Relaxed structures: P3221 SiO2(10-10) on P42/mnm Bi2MgO6(101)

2 cells of SiO2(10-10) on 1 of Bi2MgO6(101), with [1-210] along [010]; the film is strained by +1.2% and −1.0% in the plane and −0.1% along its normal. The learned potential PET-MAD placed the film on the substrate, for up to three pairs of terminations. DFT then relaxed up to 6 Å on each side of the interface, with the rest of the substrate held and the rest of the film rigid, and the same atoms of each slab alone.

The interface (24 Bi, 12 Mg, 132 O and 30 Si atoms), relaxed in r2SCAN+rVV10:
198
Lattice="4.826 0 0 0 10.8912 0 0 0 61.44" pbc="T T F"
O 4.189 9.279 6.803
O 1.123 1.878 6.947
Mg 0.104 0.228 7.288
O 3.939 6.31 8.136
O 3.425 0.867 8.377
Bi 2.211 2.668 8.43
O 1.532 4.602 8.444
Bi 4.743 8.208 8.387
O 1.132 9.967 8.53
O 3.926 3.34 9.509
Bi 4.825 5.258 9.728
O 1.027 7.15 9.84
O 3.432 8.84 9.834
Bi 2.454 10.693 9.919
O 1.424 1.64 10.039
O 3.351 5.902 11.115
O 3.898 0.513 11.202
Mg 4.81 2.365 11.277
O 0.912 4.215 11.335
Mg 2.415 7.761 11.269
O 1.498 9.623 11.429
O 3.368 2.984 12.58
O 3.871 8.429 12.58
Bi 2.413 4.867 12.715
Bi 0 10.312 12.715
O 0.927 1.306 12.817
O 1.486 6.751 12.817
O 3.34 0.062 14.056
O 3.899 5.508 14.056
Bi 2.413 1.947 14.158
Bi 0 7.393 14.158
O 1.458 3.83 14.292
O 0.955 9.275 14.292
O 3.899 2.623 15.482
O 3.34 8.068 15.482
Mg 0 4.476 15.599
Mg 2.413 9.922 15.599
O 1.486 0.883 15.717
O 0.927 6.329 15.717
O 3.368 5.122 16.907
O 3.871 10.568 16.907
Bi 0 1.559 17.041
Bi 2.413 7.005 17.041
O 0.927 3.444 17.143
O 1.486 8.89 17.143
O 3.34 2.201 18.382
O 3.899 7.646 18.382
Bi 2.413 4.085 18.484
Bi 0 9.531 18.484
O 0.955 0.522 18.618
O 1.458 5.968 18.618
O 3.899 4.761 19.808
O 3.34 10.207 19.808
Mg 2.413 1.169 19.926
Mg 0 6.614 19.926
O 1.486 3.022 20.044
O 0.927 8.467 20.044
O 3.871 1.815 21.233
O 3.368 7.261 21.233
Bi 0 3.698 21.367
Bi 2.413 9.143 21.367
O 1.486 0.137 21.47
O 0.927 5.583 21.47
O 3.34 4.339 22.708
O 3.899 9.785 22.708
Bi 0 0.778 22.81
Bi 2.413 6.224 22.81
O 0.955 2.661 22.945
O 1.458 8.107 22.945
O 3.34 1.454 24.134
O 3.899 6.9 24.134
Mg 2.413 3.307 24.252
Mg 0 8.753 24.252
O 1.486 5.16 24.37
O 0.927 10.606 24.37
O 3.871 3.953 25.559
O 3.368 9.399 25.559
Bi 2.413 0.391 25.694
Bi 0 5.836 25.694
O 1.486 2.275 25.796
O 0.927 7.721 25.796
O 3.899 1.032 27.035
O 3.34 6.478 27.035
Bi 0 2.917 27.137
Bi 2.413 8.362 27.137
O 0.953 4.799 27.254
O 1.462 10.236 27.276
O 3.346 3.615 28.452
O 3.844 9.04 28.538
Mg 0.013 0.013 28.585
Mg 2.392 5.451 28.578
O 0.97 1.871 28.671
O 1.445 7.292 28.654
O 3.415 0.717 29.872
Bi 2.419 2.607 30.037
O 3.752 6.093 29.982
Bi 4.793 7.891 30.004
O 1.392 4.426 30.089
O 0.939 9.789 30.121
Bi 2.373 10.6 31.341
O 3.797 3.26 31.439
O 1.365 1.464 31.504
Bi 0.011 5.024 31.549
O 3.502 8.888 31.491
O 0.919 6.96 31.581
O 3.754 0.331 32.981
O 1.17 4.13 33.043
O 3.691 5.784 33.103
Mg 4.322 9.378 33.19
O 1.399 9.428 33.309
O 1.955 1.808 34.206
Si 3.451 1.266 34.294
Si 1.069 3.156 34.31
Si 4.138 6.555 34.413
O 3.366 8.049 34.376
O 0.856 7.08 34.536
Si 1.768 8.421 34.518
O 4.409 2.533 34.574
O 3.521 0.158 35.513
O 1.585 3.972 35.632
O 3.64 5.757 35.705
O 1.6 9.22 35.916
Si 2.491 4.962 36.522
Si 2.502 10.401 36.596
O 1.512 0.643 37.169
O 1.517 6.074 37.179
O 3.291 4.184 37.694
O 3.371 9.708 37.764
O 4.295 1.843 38.335
O 4.298 7.296 38.327
Si 0.948 6.681 38.549
Si 0.946 1.24 38.557
Si 3.354 3.059 38.845
Si 3.354 8.505 38.845
O 1.88 2.449 39.071
O 1.88 7.895 39.071
O 0.924 0.046 39.644
O 0.924 5.491 39.644
O 3.891 3.678 40.234
O 3.891 9.123 40.234
Si 4.82 4.872 40.806
Si 4.82 10.317 40.806
O 3.891 0.62 41.38
O 3.891 6.065 41.38
O 0.925 4.25 41.966
O 0.925 9.695 41.966
O 1.879 1.848 42.542
O 1.879 7.293 42.542
Si 3.353 1.238 42.768
Si 3.353 6.684 42.768
Si 0.941 3.059 43.061
Si 0.941 8.505 43.061
O 4.293 2.449 43.286
O 4.293 7.895 43.286
O 3.337 0.046 43.859
O 3.337 5.491 43.859
O 1.478 3.678 44.449
O 1.478 9.123 44.449
Si 2.407 4.872 45.021
Si 2.407 10.317 45.021
O 1.478 0.62 45.595
O 1.478 6.065 45.595
O 3.338 4.25 46.181
O 3.338 9.695 46.181
O 4.292 1.848 46.757
O 4.292 7.293 46.757
Si 0.94 1.238 46.983
Si 0.94 6.684 46.983
Si 3.354 3.059 47.276
Si 3.354 8.505 47.276
O 1.88 2.449 47.501
O 1.88 7.895 47.501
O 0.924 0.046 48.075
O 0.924 5.491 48.075
O 3.895 3.673 48.666
O 3.895 9.119 48.666
Si 0.004 4.86 49.236
Si 0.004 10.306 49.236
O 3.911 0.596 49.846
O 3.911 6.042 49.846
O 0.943 4.24 50.392
O 0.943 9.685 50.392
O 1.898 1.837 50.965
O 1.898 7.283 50.965
Si 3.372 1.237 51.218
Si 3.372 6.683 51.218
Si 0.966 3.048 51.485
Si 0.966 8.494 51.485
O 4.322 2.437 51.727
O 4.322 7.882 51.727
O 3.281 0.064 52.341
O 3.281 5.51 52.341
O 1.526 3.667 52.868
O 1.526 9.113 52.868
Si 2.155 5.044 53.407
Si 2.155 10.489 53.407
O 1.7 0.356 54.626
O 1.7 5.802 54.626

The strained slab of P3221 SiO2(10-10) alone (60 O and 30 Si atoms), relaxed in r2SCAN+rVV10:
90
Lattice="4.826 0 0 0 10.8912 0 0 0 35.84" pbc="T T F"
O 1.46 9.219 7.109
O 1.886 2.653 7.851
O 0.43 5.176 7.893
O 3.344 7.373 7.967
Si 2.037 8.419 8.265
Si 0.85 3.768 8.487
Si 4.527 6.553 8.627
O 4.369 2.989 8.976
Si 2.914 2.372 9.092
O 0.982 7.369 9.078
O 2.445 9.329 9.639
O 3.102 0.989 9.838
O 1.961 3.803 9.865
O 3.813 5.77 9.906
Si 2.556 10.506 10.669
Si 2.696 5.08 10.771
O 1.294 0.433 11.335
O 1.539 5.996 11.37
O 3.429 4.236 11.913
O 3.327 9.801 11.961
O 4.288 1.86 12.486
O 4.296 7.3 12.466
Si 0.925 1.21 12.696
Si 0.945 6.685 12.708
Si 3.349 3.065 13.002
Si 3.349 8.51 13.002
O 1.874 2.454 13.227
O 1.874 7.9 13.227
O 0.919 0.051 13.801
O 0.919 5.497 13.801
O 3.886 3.683 14.39
O 3.886 9.128 14.39
Si 4.814 4.877 14.963
Si 4.814 10.323 14.963
O 3.886 0.625 15.536
O 3.886 6.071 15.536
O 0.919 4.255 16.122
O 0.919 9.701 16.122
O 1.873 1.853 16.698
O 1.873 7.298 16.698
Si 3.348 1.244 16.924
Si 3.348 6.689 16.924
Si 0.936 3.065 17.217
Si 0.936 8.51 17.217
O 4.287 2.454 17.442
O 4.287 7.9 17.442
O 3.332 0.051 18.016
O 3.332 5.497 18.016
O 1.473 3.683 18.606
O 1.473 9.128 18.606
Si 2.401 4.877 19.178
Si 2.401 10.323 19.178
O 1.473 0.625 19.752
O 1.473 6.071 19.752
O 3.333 4.255 20.338
O 3.333 9.701 20.338
O 4.286 1.853 20.914
O 4.286 7.298 20.914
Si 0.935 1.244 21.14
Si 0.935 6.689 21.14
Si 3.349 3.065 21.433
Si 3.349 8.51 21.433
O 1.874 2.454 21.658
O 1.874 7.9 21.658
O 0.919 0.051 22.232
O 0.919 5.497 22.232
O 3.889 3.678 22.822
O 3.889 9.124 22.822
Si 4.825 4.866 23.393
Si 4.825 10.311 23.393
O 3.906 0.601 24.002
O 3.906 6.047 24.002
O 0.938 4.245 24.549
O 0.938 9.691 24.549
O 1.892 1.843 25.122
O 1.892 7.288 25.122
Si 3.367 1.242 25.375
Si 3.367 6.688 25.375
Si 0.96 3.053 25.641
Si 0.96 8.499 25.641
O 4.317 2.442 25.884
O 4.317 7.888 25.884
O 3.275 0.069 26.498
O 3.275 5.515 26.498
O 1.52 3.672 27.025
O 1.52 9.118 27.025
Si 2.15 5.049 27.563
Si 2.15 10.494 27.563
O 1.695 0.362 28.782
O 1.695 5.807 28.782

The interface (24 Bi, 12 Mg, 132 O and 30 Si atoms), relaxed in r2SCAN+rVV10:
198
Lattice="4.826 0 0 0 10.8912 0 0 0 60.48" pbc="T T F"
O 4.08 1.371 6.644
O 3.162 6.817 6.646
O 1.143 4.669 6.724
O 1.264 10.111 6.722
Bi 0.09 3.08 7.118
Bi 2.325 8.527 7.118
Mg 0.045 0.154 8.25
Mg 2.367 5.6 8.248
O 3.429 3.827 8.336
O 3.806 9.275 8.343
O 1.087 1.927 8.509
O 1.323 7.371 8.504
O 3.442 0.859 9.705
O 3.798 6.303 9.704
O 1.396 4.546 9.819
O 1.015 9.992 9.823
Bi 2.447 2.72 9.86
Bi 4.793 8.164 9.859
O 3.877 3.389 11.198
O 3.365 8.834 11.201
Bi 4.825 5.257 11.252
Bi 2.416 10.703 11.252
O 1.462 1.679 11.398
O 0.951 7.125 11.399
O 3.899 0.484 12.579
O 3.34 5.93 12.579
Mg 0 2.338 12.697
Mg 2.413 7.783 12.697
O 0.927 4.191 12.815
O 1.486 9.636 12.815
O 3.368 2.984 14.004
O 3.871 8.429 14.004
Bi 2.413 4.867 14.139
Bi 0 10.312 14.139
O 0.927 1.306 14.241
O 1.486 6.751 14.241
O 3.34 0.062 15.479
O 3.899 5.508 15.479
Bi 2.413 1.947 15.582
Bi 0 7.393 15.582
O 1.458 3.83 15.716
O 0.955 9.275 15.716
O 3.899 2.623 16.905
O 3.34 8.068 16.905
Mg 0 4.476 17.023
Mg 2.413 9.922 17.023
O 1.486 0.883 17.141
O 0.927 6.329 17.141
O 3.368 5.122 18.331
O 3.871 10.568 18.331
Bi 0 1.559 18.465
Bi 2.413 7.005 18.465
O 0.927 3.444 18.567
O 1.486 8.89 18.567
O 3.34 2.201 19.806
O 3.899 7.646 19.806
Bi 2.413 4.085 19.908
Bi 0 9.531 19.908
O 0.955 0.522 20.042
O 1.458 5.968 20.042
O 3.899 4.761 21.232
O 3.34 10.207 21.232
Mg 2.413 1.169 21.35
Mg 0 6.614 21.35
O 1.486 3.022 21.467
O 0.927 8.467 21.467
O 3.871 1.815 22.657
O 3.368 7.261 22.657
Bi 0 3.698 22.791
Bi 2.413 9.143 22.791
O 1.486 0.137 22.893
O 0.927 5.583 22.893
O 3.34 4.339 24.132
O 3.899 9.785 24.132
Bi 0 0.778 24.234
Bi 2.413 6.224 24.234
O 0.955 2.661 24.369
O 1.458 8.107 24.369
O 3.34 1.454 25.558
O 3.899 6.9 25.558
Mg 2.413 3.307 25.676
Mg 0 8.753 25.676
O 1.486 5.16 25.794
O 0.927 10.606 25.794
O 3.907 3.945 26.947
O 3.345 9.386 26.977
Bi 2.421 0.374 27.108
Bi 4.821 5.836 27.114
O 1.548 2.276 27.281
O 0.872 7.735 27.286
O 3.973 1.01 28.369
O 3.249 6.453 28.355
Bi 4.824 2.913 28.526
Bi 2.414 8.357 28.565
O 0.93 4.79 28.719
O 1.48 10.245 28.727
O 3.227 3.546 29.75
O 4 8.985 29.826
Mg 2.429 5.415 30.039
Mg 4.779 10.859 30.025
O 0.7 1.921 30.277
O 1.668 7.337 30.257
O 3.094 0.437 31.025
O 4.12 5.887 30.984
Bi 2.536 2.31 31.225
Bi 4.707 7.737 31.302
O 1.671 4.142 31.912
O 0.92 9.521 31.945
O 3.511 2.398 33.031
O 3.54 7.749 33.025
Si 1.511 4.625 33.48
O 0.514 5.906 33.484
Si 0.905 10.105 33.492
O 4.258 10.701 33.673
O 1.865 0.49 33.861
Si 3.377 1.096 34.002
Si 3.906 6.485 33.994
O 2.881 5.254 34.058
O 1.002 3.439 34.469
O 1.113 8.899 34.562
O 3.902 1.749 35.404
O 4.099 7.149 35.462
Si 0.158 2.922 35.762
Si 0.245 8.397 35.838
O 4.216 4.202 36.376
O 4.2 9.641 36.382
O 1.171 2.328 36.886
O 1.252 7.849 36.975
O 2.171 5.421 37.533
O 2.175 10.87 37.539
Si 3.652 4.82 37.748
Si 3.651 10.266 37.758
Si 1.236 1.194 38.047
Si 1.236 6.639 38.047
O 4.587 0.583 38.273
O 4.587 6.029 38.273
O 3.632 3.626 38.846
O 3.632 9.071 38.846
O 1.773 1.812 39.436
O 1.773 7.257 39.436
Si 2.701 3.006 40.008
Si 2.701 8.452 40.008
O 1.773 4.2 40.582
O 1.773 9.645 40.582
O 3.633 2.384 41.168
O 3.633 7.83 41.168
O 4.586 5.428 41.744
O 4.586 10.873 41.744
Si 1.235 4.818 41.97
Si 1.235 10.264 41.97
Si 3.649 1.194 42.263
Si 3.649 6.639 42.263
O 2.174 0.583 42.488
O 2.174 6.029 42.488
O 1.219 3.626 43.062
O 1.219 9.071 43.062
O 4.186 1.812 43.651
O 4.186 7.257 43.651
Si 0.288 3.006 44.223
Si 0.288 8.452 44.223
O 4.186 4.2 44.797
O 4.186 9.645 44.797
O 1.22 2.384 45.383
O 1.22 7.83 45.383
O 2.173 5.428 45.959
O 2.173 10.873 45.959
Si 3.648 4.818 46.185
Si 3.648 10.264 46.185
Si 1.236 1.194 46.478
Si 1.236 6.639 46.478
O 4.587 0.583 46.703
O 4.587 6.029 46.703
O 3.632 3.626 47.277
O 3.632 9.071 47.277
O 1.777 1.807 47.868
O 1.777 7.253 47.868
Si 2.712 2.995 48.438
Si 2.712 8.44 48.438
O 1.793 4.176 49.048
O 1.793 9.621 49.048
O 3.651 2.374 49.594
O 3.651 7.82 49.594
O 4.605 5.417 50.167
O 4.605 10.863 50.167
Si 1.254 4.817 50.42
Si 1.254 10.263 50.42
Si 3.673 1.182 50.687
Si 3.673 6.628 50.687
O 2.204 0.571 50.929
O 2.204 6.017 50.929
O 1.162 3.644 51.543
O 1.162 9.09 51.543
O 4.233 1.801 52.071
O 4.233 7.247 52.071
Si 0.037 3.178 52.609
Si 0.037 8.623 52.609
O 4.408 3.936 53.828
O 4.408 9.382 53.828

The interface (24 Bi, 12 Mg, 132 O and 30 Si atoms), relaxed in r2SCAN+rVV10:
198
Lattice="4.826 0 0 0 10.8912 0 0 0 60.48" pbc="T T F"
O 4.08 1.371 7.054
O 1.143 4.669 7.134
O 3.162 6.817 7.056
O 1.264 10.111 7.132
Bi 0.09 3.08 7.528
Bi 2.325 8.527 7.528
Mg 0.045 0.154 8.66
O 3.429 3.827 8.746
Mg 2.367 5.6 8.658
O 3.806 9.275 8.753
O 1.087 1.927 8.919
O 1.323 7.371 8.914
O 3.442 0.859 10.115
O 3.798 6.303 10.114
O 1.396 4.546 10.229
O 1.015 9.992 10.233
Bi 2.447 2.72 10.27
Bi 4.793 8.164 10.269
O 3.877 3.389 11.608
O 3.365 8.834 11.611
Bi 4.825 5.257 11.662
Bi 2.416 10.703 11.662
O 1.462 1.679 11.808
O 0.951 7.125 11.809
O 3.899 0.484 12.989
O 3.34 5.93 12.989
Mg 0 2.338 13.107
Mg 2.413 7.783 13.107
O 0.927 4.191 13.225
O 1.486 9.636 13.225
O 3.368 2.984 14.414
O 3.871 8.429 14.414
Bi 2.413 4.867 14.549
Bi 0 10.312 14.549
O 0.927 1.306 14.651
O 1.486 6.751 14.651
O 3.34 0.062 15.889
O 3.899 5.508 15.889
Bi 2.413 1.947 15.992
Bi 0 7.393 15.992
O 1.458 3.83 16.126
O 0.955 9.275 16.126
O 3.899 2.623 17.315
O 3.34 8.068 17.315
Mg 0 4.476 17.433
Mg 2.413 9.922 17.433
O 1.486 0.883 17.551
O 0.927 6.329 17.551
O 3.368 5.122 18.741
O 3.871 10.568 18.741
Bi 0 1.559 18.875
Bi 2.413 7.005 18.875
O 0.927 3.444 18.977
O 1.486 8.89 18.977
O 3.34 2.201 20.216
O 3.899 7.646 20.216
Bi 2.413 4.085 20.318
Bi 0 9.531 20.318
O 0.955 0.522 20.452
O 1.458 5.968 20.452
O 3.899 4.761 21.642
O 3.34 10.207 21.642
Mg 2.413 1.169 21.76
Mg 0 6.614 21.76
O 1.486 3.022 21.877
O 0.927 8.467 21.877
O 3.871 1.815 23.067
O 3.368 7.261 23.067
Bi 0 3.698 23.201
Bi 2.413 9.143 23.201
O 1.486 0.137 23.303
O 0.927 5.583 23.303
O 3.34 4.339 24.542
O 3.899 9.785 24.542
Bi 0 0.778 24.644
Bi 2.413 6.224 24.644
O 0.955 2.661 24.779
O 1.458 8.107 24.779
O 3.34 1.454 25.968
O 3.899 6.9 25.968
Mg 2.413 3.307 26.086
Mg 0 8.753 26.086
O 1.486 5.16 26.204
O 0.927 10.606 26.204
O 3.895 3.926 27.389
O 3.34 9.394 27.374
Bi 2.426 0.389 27.531
Bi 4.798 5.809 27.512
O 1.504 2.267 27.635
O 0.885 7.703 27.64
O 3.901 1.032 28.893
O 3.339 6.513 28.864
Bi 2.359 8.371 28.928
Bi 0.044 2.896 28.974
O 0.939 4.806 29.106
O 1.424 10.245 29.101
O 3.306 3.605 30.18
O 3.824 9.075 30.252
Mg 2.381 5.415 30.419
Mg 0.011 0.014 30.554
O 0.898 1.904 30.62
O 1.526 7.29 30.574
O 3.866 5.945 31.647
Bi 4.606 7.75 31.599
O 3.239 0.612 31.786
Bi 2.674 2.479 31.76
O 0.906 9.672 32.018
O 1.496 4.236 32.1
O 4.074 3.134 33.171
Si 0.507 4.095 33.425
O 4.259 8.361 33.541
Si 0.555 9.579 33.614
O 0.12 5.516 34.093
O 0.024 0.111 34.151
O 1.504 3.318 34.467
O 1.72 9.026 34.605
O 2.755 6.628 35.24
O 2.687 1.167 35.301
Si 4.257 6.071 35.448
Si 4.181 0.614 35.53
Si 1.806 7.849 35.725
Si 1.7 2.369 35.755
O 0.344 7.253 36.051
O 0.262 1.776 36.185
O 4.227 4.84 36.51
O 4.183 10.233 36.522
O 2.303 3.122 37.041
O 2.324 8.472 37.119
Si 3.279 4.243 37.666
Si 3.248 9.653 37.691
O 2.359 5.433 38.266
O 2.337 10.865 38.262
O 4.187 3.597 38.845
O 4.187 9.043 38.845
O 0.315 1.195 39.421
O 0.315 6.641 39.421
Si 1.789 0.586 39.647
Si 1.789 6.031 39.647
Si 4.203 2.407 39.94
Si 4.203 7.852 39.94
O 2.729 1.796 40.165
O 2.729 7.242 40.165
O 1.774 4.839 40.739
O 1.774 10.284 40.739
O 4.74 3.025 41.328
O 4.74 8.47 41.328
Si 0.843 4.219 41.9
Si 0.843 9.665 41.9
O 4.74 5.413 42.474
O 4.74 10.858 42.474
O 1.774 3.597 43.06
O 1.774 9.043 43.06
O 2.728 1.195 43.636
O 2.728 6.641 43.636
Si 4.202 0.586 43.862
Si 4.202 6.031 43.862
Si 1.79 2.407 44.155
Si 1.79 7.852 44.155
O 0.316 1.796 44.38
O 0.316 7.242 44.38
O 4.187 4.839 44.954
O 4.187 10.284 44.954
O 2.327 3.025 45.544
O 2.327 8.47 45.544
Si 3.256 4.219 46.116
Si 3.256 9.665 46.116
O 2.327 5.413 46.69
O 2.327 10.858 46.69
O 4.187 3.597 47.276
O 4.187 9.043 47.276
O 0.315 1.195 47.852
O 0.315 6.641 47.852
Si 1.789 0.586 48.077
Si 1.789 6.031 48.077
Si 4.2 2.413 48.371
Si 4.2 7.859 48.371
O 2.731 1.788 48.614
O 2.731 7.234 48.614
O 1.798 4.813 49.153
O 1.798 10.259 49.153
O 4.701 3.087 49.746
O 4.701 8.532 49.746
Si 0.857 4.225 50.329
Si 0.857 9.67 50.329
O 0.167 0.046 51.016
O 0.167 5.492 51.016
O 1.771 3.449 51.441
O 1.771 8.894 51.441
O 3.537 1.701 52.262
O 3.537 7.146 52.262
Si 2.084 2.222 52.363
Si 2.084 7.668 52.363
Si 4.537 0.398 52.581
Si 4.537 5.844 52.581
O 1.028 1.343 53.11
O 1.028 6.789 53.11
O 4.018 4.663 53.403
O 4.018 10.108 53.403

The strained slab of P3221 SiO2(10-10) alone (60 O and 30 Si atoms), relaxed in r2SCAN+rVV10:
90
Lattice="4.826 0 0 0 10.8912 0 0 0 34.56" pbc="T T F"
O 4.528 2.918 7.275
O 4.498 8.351 7.308
Si 0.406 3.924 8.154
Si 0.393 9.364 8.166
O 4.752 5.412 8.513
O 4.75 10.858 8.513
O 1.677 3.593 9.101
O 1.672 9.037 9.101
O 2.713 1.197 9.687
O 2.715 6.641 9.687
Si 4.189 0.6 9.89
Si 4.19 6.044 9.89
Si 1.773 2.395 10.196
Si 1.773 7.838 10.197
O 0.297 1.793 10.447
O 0.298 7.235 10.451
O 4.164 4.831 10.974
O 4.164 10.279 10.975
O 2.309 3.031 11.576
O 2.311 8.476 11.575
Si 3.236 4.224 12.148
Si 3.237 9.67 12.148
O 2.309 5.418 12.726
O 2.309 10.863 12.726
O 4.16 3.596 13.313
O 4.16 9.042 13.313
O 0.288 1.194 13.888
O 0.288 6.64 13.888
Si 1.762 0.585 14.114
Si 1.762 6.03 14.114
Si 4.176 2.405 14.408
Si 4.176 7.851 14.408
O 2.702 1.795 14.633
O 2.702 7.241 14.633
O 1.747 4.838 15.206
O 1.747 10.283 15.206
O 4.713 3.024 15.796
O 4.713 8.469 15.796
Si 0.816 4.218 16.368
Si 0.816 9.664 16.368
O 4.713 5.412 16.942
O 4.713 10.857 16.942
O 1.747 3.596 17.528
O 1.747 9.042 17.528
O 2.701 1.194 18.104
O 2.701 6.64 18.104
Si 4.175 0.585 18.33
Si 4.175 6.03 18.33
Si 1.763 2.405 18.623
Si 1.763 7.851 18.623
O 0.289 1.795 18.848
O 0.289 7.241 18.848
O 4.16 4.838 19.422
O 4.16 10.283 19.422
O 2.3 3.024 20.011
O 2.3 8.469 20.011
Si 3.229 4.218 20.583
Si 3.229 9.664 20.583
O 2.3 5.412 21.157
O 2.3 10.857 21.157
O 4.16 3.596 21.743
O 4.16 9.042 21.743
O 0.288 1.194 22.319
O 0.288 6.64 22.319
Si 1.762 0.585 22.545
Si 1.762 6.03 22.545
Si 4.173 2.412 22.838
Si 4.173 7.857 22.838
O 2.704 1.787 23.082
O 2.704 7.232 23.082
O 1.771 4.812 23.62
O 1.771 10.258 23.62
O 4.674 3.086 24.213
O 4.674 8.531 24.213
Si 0.83 4.224 24.797
Si 0.83 9.669 24.797
O 0.14 0.045 25.483
O 0.14 5.491 25.483
O 1.744 3.448 25.909
O 1.744 8.893 25.909
O 3.51 1.7 26.729
O 3.51 7.145 26.729
Si 2.057 2.221 26.83
Si 2.057 7.667 26.83
Si 4.51 0.397 27.049
Si 4.51 5.843 27.049
O 1.001 1.342 27.577
O 1.001 6.788 27.577
O 3.991 4.662 27.871
O 3.991 10.107 27.871
